Relaxed surfaces of MnSc3Ti12C16 (Im-3m)

Miller indices refer to the conventional cell with roughly a = 8.8 Å. A slab's termination, or an adsorbate's site, needn't be the most stable one. Unless it was free, the lattice is the bulk crystal's, which may come from another functional.

A (100) slab (48 C, 3 Mn, 9 Sc and 36 Ti atoms, net moment 5.3 μB), relaxed in r2SCAN with the first 32 atoms held:
96
Lattice="8.7428 0 0 0 8.7428 0 0 0 25.9132" pbc="T T F"
Sc 0 0 11.821
C 2.186 0 11.821
Sc 4.371 0 11.821
C 6.557 0 11.821
C 0 2.186 11.821
Ti 2.196 2.196 11.821
Ti 6.547 2.196 11.821
C 4.371 2.27 11.821
Sc 0 4.371 11.821
C 2.27 4.371 11.821
Mn 4.371 4.371 11.821
C 6.472 4.371 11.821
Ti 2.196 6.547 11.821
C 4.371 6.472 11.821
Ti 6.547 6.547 11.821
C 0 6.557 11.821
C 4.371 4.371 13.922
Ti 2.175 0 14.018
C 4.371 0 14.007
Ti 6.568 0 14.018
Ti 0 2.175 14.018
C 2.186 2.186 14.007
Ti 4.371 2.196 13.997
C 6.557 2.186 14.007
C 0 4.371 14.007
Ti 2.196 4.371 13.997
Ti 6.547 4.371 13.997
Ti 4.371 6.547 13.997
Ti 0 6.568 14.018
C 2.186 6.557 14.007
C 6.557 6.557 14.007
C 0 0 14.092
Sc 4.371 0 7.343
Sc 0 4.371 7.343
C 4.371 2.176 7.443
C 2.176 4.371 7.443
Sc 4.371 4.371 7.356
C 6.567 4.371 7.443
C 4.371 6.567 7.443
C 2.041 0 7.503
C 6.702 0 7.503
C 0 2.041 7.503
C 0 6.702 7.503
Ti 2.142 2.142 7.574
Ti 6.601 2.142 7.574
Ti 2.142 6.601 7.574
Ti 6.601 6.601 7.574
Mn 0 0 7.805
C 0 0 9.563
C 4.371 0 9.591
C 2.192 2.192 9.633
Ti 4.371 2.206 9.635
C 6.55 2.192 9.633
C 0 4.371 9.591
Ti 2.206 4.371 9.635
Ti 6.537 4.371 9.635
Ti 4.371 6.537 9.635
C 2.192 6.55 9.633
C 6.55 6.55 9.633
Ti 2.242 0 9.678
Ti 6.501 0 9.678
Ti 0 2.242 9.678
C 4.371 4.371 9.69
Ti 0 6.501 9.678
Mn 0 0 16.155
C 2.1 0 16.202
Sc 4.371 0 16.196
C 6.643 0 16.202
C 0 2.1 16.202
Ti 2.175 2.175 16.174
C 4.371 2.185 16.208
Ti 6.568 2.175 16.174
Sc 0 4.371 16.196
C 2.185 4.371 16.208
Sc 4.371 4.371 16.17
C 6.558 4.371 16.208
C 0 6.643 16.202
Ti 2.175 6.568 16.174
C 4.371 6.558 16.208
Ti 6.568 6.568 16.174
Ti 2.168 0 18.283
Ti 6.575 0 18.283
Ti 0 2.168 18.283
C 2.177 2.177 18.336
Ti 4.371 2.184 18.306
C 6.566 2.177 18.336
Ti 2.184 4.371 18.306
Ti 6.559 4.371 18.306
Ti 0 6.575 18.283
C 2.177 6.566 18.336
Ti 4.371 6.559 18.306
C 6.566 6.566 18.336
C 0 0 18.427
C 4.371 0 18.503
C 0 4.371 18.503
C 4.371 4.371 18.513
